Relaxed structures: BaHf on amorphous Al2O3

The learned potential PET-MAD made the oxide and the electrode by melting and quenching. DFT then relaxed the atoms toward forces of 0.1 eV/Å.

A periodic stack of oxide and electrode (Al58Ba14Hf14O87), relaxed in r2SCAN:
173
Lattice="10.5 0 0 0 10.5 0 0 0 26.663" pbc="T T T"
O 7.006 8.602 0.001
Al 8.863 8.64 0.038
O 6.456 3.573 0.335
O 9.265 4.191 0.318
Al 3.04 5.889 0.257
O 2.927 4.154 0.465
Al 0.518 0.521 0.649
O 4.167 1.415 0.607
Al 5.899 1.915 0.55
O 6.75 6.036 0.617
Al 2.848 2.558 0.939
O 1.837 9.816 0.9
Al 3.665 10.16 0.889
O 1.189 6.068 1.083
Al 1.226 7.889 1.081
Al 7.731 4.676 1.344
Al 5.928 7.574 1.282
Al 10.411 4.984 1.491
O 4.279 6.702 1.536
O 9.841 8.214 1.514
O 5.112 9.391 1.631
O 10.453 1.182 2.224
O 6.363 1.456 2.184
O 8.994 5.72 2.297
O 2.688 2.29 2.683
O 2.094 7.917 2.704
Al 6.284 10.215 2.731
O 0.539 3.922 2.753
O 8.063 9.929 2.763
O 6.775 7.688 2.882
O 7.443 3.997 2.985
Al 8.693 8.251 3.025
Al 3.459 6.795 3.116
Al 0.979 2.26 3.29
Al 9.358 0.491 3.527
Al 6.7 2.519 3.552
O 2.934 5.172 3.564
Al 3.477 3.488 3.826
Al 8.422 5.335 3.984
Al 1.021 8.257 4.031
O 10.102 9.358 4.056
Al 1.085 4.897 4.219
O 8.121 1.658 4.329
O 5.583 10.299 4.264
O 5.101 2.918 4.458
O 8.714 7.152 4.461
Al 6.181 7.289 4.555
O 4.349 7.478 4.575
O 0.509 1.259 4.71
O 0.998 6.624 4.768
O 1.962 3.364 4.872
O 9.841 4.637 4.927
O 6.772 5.606 4.955
O 1.831 9.064 5.327
O 6.837 8.454 5.848
Al 3.342 8.31 5.943
Al 5.847 10.019 5.913
Al 0.218 10.04 5.992
Al 8.111 1.674 6.137
Al 1.562 2.024 6.098
Al 8.443 7.608 6.194
Al 5.082 2.52 6.269
O 6.36 1.205 6.484
O 9.233 0.429 6.574
O 3.429 1.952 6.616
Al 7.002 4.851 6.6
Al 0.894 7.031 6.556
O 10.08 8.303 6.641
O 8.238 3.439 6.656
Al 9.909 4.241 6.685
O 4.266 9.641 6.68
O 1.459 0.424 7.024
O 2.59 7.153 7.021
O 5.563 3.977 7.142
O 0.57 3.008 7.162
O 7.998 6.199 7.193
O 0.245 5.646 7.394
Al 3.2 0.414 7.716
Ba 2.582 4.707 8.352
Ba 10.421 1.174 9.144
Ba 9.309 6.689 9.585
Ba 6.146 3.596 10.223
Ba 3.828 8.902 10.614
Hf 1.499 5.836 11.803
Hf 9.986 3.689 11.859
Hf 2.296 2.125 12.115
Ba 7.969 10.197 12.152
Hf 0.72 8.854 12.438
Hf 3.857 4.399 13.12
Hf 5.135 1.819 13.179
Ba 6.28 6.755 13.416
Hf 9.778 6.408 13.59
Hf 0.124 1.297 13.712
Hf 7.933 3.301 13.876
Hf 2.815 10.148 13.86
Hf 1.053 4.241 14.197
Hf 2.184 7.05 14.195
Hf 2.89 2.261 14.989
Ba 6.602 0.161 15.587
Hf 5.528 3.504 15.638
Ba 10.344 9.015 16.009
Ba 9.921 3.123 17.252
Ba 7.314 6.105 17.347
Ba 3.113 5.611 17.641
Ba 3.151 0.144 17.667
Al 5.813 2.831 18.356
O 1.161 5.012 19.369
O 3.757 8.59 19.431
Ba 6.806 10.235 19.412
O 6.667 7.378 19.627
O 0.28 2.341 19.725
O 1.383 10.169 19.686
O 5.946 2.161 20.017
O 9.288 10.033 20.025
O 4.33 5.922 20.206
Al 4.988 7.57 20.233
Al 0.075 0.708 20.281
Al 1.149 3.627 20.502
Al 0.577 6.177 20.535
O 9.556 7.079 20.454
Al 2.396 9.002 20.467
Al 7.742 6.873 20.932
O 1.843 7.348 21.11
Al 9.527 8.754 21.169
O 2.733 3.291 21.262
Al 4.025 4.62 21.281
O 5.345 8.781 21.533
O 7.256 0.549 21.827
Al 6.098 2.044 21.764
O 0.432 4.809 21.756
O 7.311 5.505 21.788
O 7.998 8.325 21.954
O 2.64 9.905 21.987
O 10.304 1.004 22.109
O 5.001 3.536 22.308
O 4.667 1.014 22.472
O 0.083 8.992 22.531
O 7.593 2.793 22.606
Al 3.464 2.3 22.711
Al 4.342 9.665 22.695
Al 8.655 1.347 22.846
O 3.513 5.55 22.772
Al 2.523 6.986 22.76
Al 7.089 9.565 22.79
Al 1.189 10.485 22.963
Al 7.494 4.481 23.123
O 1.998 1.489 23.538
Al 0.207 5.105 23.466
O 3.468 8.192 23.619
O 0.992 6.684 23.677
O 5.775 9.496 23.938
O 8.314 10.368 23.941
Al 4.457 4.662 24.008
O 9.028 4.834 24.013
Al 0.131 8.224 24.139
O 3.487 3.215 24.333
O 6.246 4.692 24.387
O 1.324 9.517 24.583
O 0.733 3.921 24.71
O 9.081 2.13 24.752
Al 1.918 2.621 24.912
Al 2.818 8.725 25.159
Al 9.538 3.707 25.311
O 9.523 7.837 25.353
Al 8.373 0.724 25.47
O 4.317 5.629 25.591
Al 5.903 9.661 25.666
O 4.129 9.617 25.92
O 6.672 0.769 26.071
Al 5.909 5.04 26.098
O 2.368 7.524 26.327
O 1.508 1.859 26.529
O 9.472 10.407 26.584

A periodic stack of oxide and electrode (Al58Ba14Hf14O87), relaxed in r2SCAN:
173
Lattice="10.5 0 0 0 10.5 0 0 0 27.0288" pbc="T T T"
Al 5.982 8.512 0.043
O 6.983 4.111 0.211
O 5.776 10.184 0.174
Al 5.307 3.977 0.44
O 0.577 1.575 0.49
Al 0.801 3.332 0.55
O 7.683 8.159 0.518
O 4.704 7.501 0.718
Al 2.529 5.245 0.878
Al 5.657 1.156 0.989
O 0.494 9.54 0.979
Al 8.08 3.366 1.304
O 9.84 3.884 1.376
O 7.342 1.663 1.574
O 2.321 3.611 1.607
Al 0.396 7.853 1.676
O 1.756 6.572 1.759
Al 0.727 0.491 1.955
Al 7.788 7.721 2.249
O 5.058 4.014 2.273
O 9.344 6.896 2.284
O 4.558 1.371 2.385
Al 4.671 7.434 2.477
Al 3.616 2.889 2.634
Al 9.615 5.159 2.685
O 6.359 6.733 2.679
Al 7.992 0.489 2.759
O 7.964 4.423 2.792
O 2.1 0.691 2.942
O 9.763 0.724 2.913
O 4.343 9.013 2.922
Al 6.326 4.993 3.127
Al 3.674 0.019 3.216
O 7.668 9.242 3.213
O 3.73 6.333 3.527
O 0.87 8.157 3.542
Al 1.838 6.601 3.591
O 0.458 5.327 3.821
O 3.135 2.939 4.344
O 7.839 1.232 4.379
Al 9.611 0.922 4.698
O 4.246 0.275 4.893
O 6.361 4.945 4.86
Al 7.796 9.028 5.09
O 0.046 2.21 5.337
Al 0.428 8.645 5.291
O 9.452 9.74 5.264
Al 1.649 2.919 5.435
Al 3.834 6.359 5.379
O 2.079 6.481 5.369
Al 4.02 1.866 5.522
O 7.681 7.387 5.543
Al 0.347 5.667 5.663
O 9.212 4.799 5.873
Al 7.714 5.699 5.866
Al 7.026 1.355 5.951
O 4.52 7.823 6.003
O 6.588 10.055 6.017
O 5.576 2.469 6.101
Al 4.79 9.525 6.101
O 1.609 9.6 6.142
Al 5.636 4.29 6.349
O 10.436 7.272 6.289
O 1.09 4.228 6.438
O 4.066 4.955 6.426
O 2.607 1.879 6.546
Al 9.715 3.246 6.823
O 8.243 2.159 6.863
O 6.866 5.086 7.328
Al 2.218 0.24 7.375
O 3.968 10.157 7.514
Ba 2.167 7.613 7.964
Ba 2.465 3.645 8.69
Ba 7.458 7.293 8.864
Ba 7.29 3.258 9.307
Ba 4.429 0.047 10.126
Ba 10.295 0.642 10.13
Hf 10.25 4.123 11.139
Hf 5.107 6.11 11.442
Ba 10.456 7.691 11.835
Hf 2.399 5.226 11.942
Hf 7.831 5.429 12.249
Hf 1.882 2.341 12.464
Hf 4.71 3.377 12.515
Hf 3.511 8.202 12.674
Hf 6.477 8.269 12.775
Hf 4.294 0.535 13.672
Ba 8.051 2.002 13.921
Hf 0.264 4.669 13.866
Hf 5.722 5.721 14.309
Hf 2.791 6.154 14.794
Hf 2.946 3.251 14.861
Ba 1.348 10.037 15.057
Hf 4.778 8.389 15.229
Ba 8.653 7.265 15.487
Ba 4.707 1.208 17.287
Ba 0.37 4.368 17.977
Ba 4.992 5.839 18.025
Ba 7.939 9.369 18.402
O 3.989 7.651 19.697
O 5.624 10.303 19.726
O 9.172 3.116 19.861
O 2.274 5.094 19.887
O 6.294 2.717 20.331
O 1.167 7.646 20.343
Al 2.67 6.728 20.361
Al 9.119 6.734 20.351
Al 4.378 9.207 20.385
O 2.793 10.19 20.407
O 1.177 2.399 20.454
Al 7.763 3.825 20.498
O 7.587 5.638 20.483
O 10.495 0.059 20.631
Al 1.256 9.317 20.735
Al 6.444 0.971 20.755
Al 9.967 1.892 20.844
O 8.521 8.403 20.76
O 8.165 0.763 20.878
O 3.557 2.594 20.904
Al 2.162 3.794 20.995
Al 2.417 1.261 21.116
O 5.013 5.069 21.174
Al 5.014 3.371 21.426
Al 9.037 9.859 21.496
Al 6.506 5.59 21.901
O 9.869 6.45 22.105
O 4.685 8.865 22.084
O 2.738 6.778 22.172
O 5.677 0.901 22.332
O 7.441 3.969 22.319
Al 1.003 7.188 22.49
O 1.044 8.96 22.474
O 10.018 2.501 22.579
O 1.84 0.988 22.762
O 2.039 3.902 22.779
O 6.069 6.852 23.011
Al 4.158 7.324 23.125
O 9.355 10.17 23.19
O 4.909 3.369 23.26
Al 8.636 3.2 23.465
Al 5.061 9.969 23.473
Al 0.645 10.293 23.612
Al 1.196 2.439 23.687
Al 5.871 1.973 23.758
Al 9.514 6.084 23.846
Al 3.424 4.19 23.948
O 6.79 9.521 24.065
O 7.616 1.826 24.184
O 0.695 6.568 24.211
Al 6.891 7.746 24.267
O 3.905 8.761 24.335
O 9.211 4.504 24.405
O 3.922 5.865 24.379
Al 8.218 0.109 24.474
O 4.786 0.887 24.613
O 8.543 7.373 24.745
O 0.372 1.263 24.791
O 2.694 2.845 24.94
O 1 9.34 25.092
O 5.844 7.458 25.627
Al 2.67 9.079 25.578
Al 3.625 1.544 25.779
Al 1.062 6.512 25.917
O 9.091 10.022 25.932
Al 4.281 6.637 26.062
O 2.604 7.375 26.182
Al 0.458 0.181 26.282
O 2.706 0.173 26.343
Al 9.006 8.259 26.306
O 1.286 4.874 26.665
O 10.362 7.33 26.914
O 4.768 2.345 26.961
O 4.059 5.122 27.003

A periodic stack of oxide and electrode (Al58Ba14Hf14O87), relaxed in r2SCAN:
173
Lattice="10.5 0 0 0 10.5 0 0 0 27.1792" pbc="T T T"
Al 1.531 8.109 0.032
O 5.727 7.705 0.209
O 8.021 9.555 0.206
O 5.044 0.114 0.292
Al 9.258 5.3 0.251
Al 3.741 1.512 0.353
O 7.452 1.771 0.479
Al 2.145 5.498 0.453
Al 4.478 8.954 0.541
O 8.354 6.736 0.601
Al 6.768 0.2 0.693
O 8.528 3.796 0.879
O 0.404 5.063 0.887
Al 9.754 9.617 0.94
O 10.033 0.898 1.12
O 2.27 7.068 1.345
Al 6.574 3.423 1.398
Al 6.811 6.767 1.391
O 1.09 9.34 1.444
Al 1.388 0.634 1.534
Al 9.042 2.278 1.751
O 6.124 5.194 1.866
O 2.991 1.373 2.036
O 4.929 3.048 2.033
O 2.639 4.589 2.074
O 3.973 9.038 2.258
O 6.536 10.12 2.388
Al 0.889 4.469 2.538
Al 4.431 4.788 2.59
O 9.352 9.076 2.605
O 0.057 2.87 2.695
O 7.589 2.482 2.844
Al 2.985 7.628 2.8
O 7.003 7.573 3.023
O 4.294 6.519 3.205
Al 3.837 2.336 3.337
Al 7.762 9.211 3.31
O 0.974 0.387 3.361
Al 5.019 9.936 3.39
Al 0.451 9.204 3.493
O 5.045 1.111 3.995
O 0.445 5.282 3.958
O 1.818 8.133 4.019
Al 0.776 1.95 4.053
Al 5.672 7.117 4.142
Al 6.804 1.634 4.16
O 4.403 3.987 4.256
O 2.332 2.696 4.407
O 7.811 0.145 4.521
O 5.287 8.755 4.67
O 10.072 9.167 5.083
O 6.115 5.829 5.26
O 10.164 1.65 5.4
O 6.802 2.786 5.521
Al 9.229 0.143 5.61
Al 2.779 4.143 5.561
Al 0.118 5.257 5.636
O 2.579 5.905 5.7
Al 1.881 7.499 5.729
Al 5.497 4.127 5.786
O 8.909 4.815 5.926
Al 7.545 5.909 6.328
O 0.242 6.932 6.37
O 1.044 3.88 6.459
O 7.965 7.525 6.564
Al 8.05 3.404 6.677
O 4.065 3.735 6.723
Al 9.53 8.314 6.668
O 2.454 8.656 6.916
Al 0.282 2.313 6.99
O 8.946 9.964 7.168
O 6.824 4.566 7.316
Ba 5.189 8.734 7.442
O 1.329 1.103 7.665
O 9.173 2.576 7.694
Al 1.918 9.898 8.223
Ba 3.45 2.356 8.731
Ba 1.533 6.41 8.876
Ba 8.892 0.408 9.515
Ba 6.97 4.635 10.045
Hf 4.165 10.207 10.687
Hf 1.569 9.056 11.016
Hf 4.242 7.422 11.556
Hf 8.151 7.445 11.779
Hf 0.428 6.865 12.775
Hf 6.385 9.389 12.762
Ba 1.298 2.751 12.874
Hf 9.798 9.755 12.874
Ba 5.423 2.62 13.079
Hf 3.291 9.576 13.336
Hf 8.669 5.136 13.579
Hf 6.112 6.533 13.818
Hf 3.054 6.668 14.283
Hf 8.622 7.881 14.657
Hf 1.038 8.634 15.092
Hf 0.399 5.646 15.428
Ba 8.76 1.889 15.468
Ba 5.268 9.622 16.134
Ba 3.298 3.338 17.188
Ba 7.119 5.438 17.647
Ba 2.719 7.077 18.062
Ba 0.474 0.112 18.599
Al 10.442 4.208 18.866
O 9.069 5.365 19.252
O 0.943 5.58 19.693
Al 9.945 6.746 19.861
O 0.485 8.219 19.909
O 2.973 3.83 20.024
O 2.44 0.874 20.197
Ba 6.258 1.419 20.155
O 0.281 2.645 20.201
Al 4.707 4.714 20.189
O 9.072 0.335 20.456
O 6.447 5.714 20.524
Al 2.054 2.526 20.868
O 8.549 7.704 20.921
Al 2.076 5.193 21.021
Al 9.416 1.96 21.143
O 8.069 3.049 21.075
O 3.667 6.063 21.217
O 5.45 3.557 21.419
Al 1.183 8.221 21.515
Al 8.956 9.392 21.47
Al 3.191 0.165 21.603
Al 7.022 4.342 21.575
Al 7.054 6.941 21.612
O 2.835 8.881 21.644
O 1.164 6.529 22.05
O 1.642 3.832 22.111
O 5.691 7.965 22.225
O 4.847 0.132 22.253
Al 3.935 7.469 22.285
O 10.474 9.132 22.429
O 2.942 1.755 22.48
O 7.688 9.85 22.608
O 7.593 5.641 22.811
O 9.48 1.562 22.894
Al 6.021 9.59 23.195
Al 2.507 3.264 23.599
Al 0.728 5.722 23.575
Al 4.647 1.4 23.715
O 9.931 4.511 23.672
O 3.14 7.559 23.902
Al 8.187 0.666 23.994
O 6.366 0.848 24.088
Al 10.011 2.789 24.091
O 2.204 4.964 24.185
O 10.099 7.021 24.227
Al 10.43 8.84 24.201
Al 8.623 5.832 24.323
O 4.159 3.011 24.386
O 1.192 2.283 24.544
O 3.513 0.358 24.657
O 5.293 8.871 24.731
O 1.402 9.609 24.783
O 8.996 9.698 24.834
Al 3.379 9.071 24.855
O 4.94 6.044 25.035
O 8.667 2.164 25.12
Al 3.193 6.036 25.187
O 7.624 7.265 25.168
Al 1.867 0.779 25.265
Al 5.884 7.355 25.512
O 8.663 4.805 25.818
Al 8.578 8.409 26.143
Al 4.503 3.478 26.157
O 1.763 6.626 26.183
Al 7.858 3.171 26.34
O 3.398 4.795 26.62
O 3.156 8.772 26.609
O 6.208 3.712 26.687
O 10.253 8.447 26.787
O 2.036 0.908 27.008
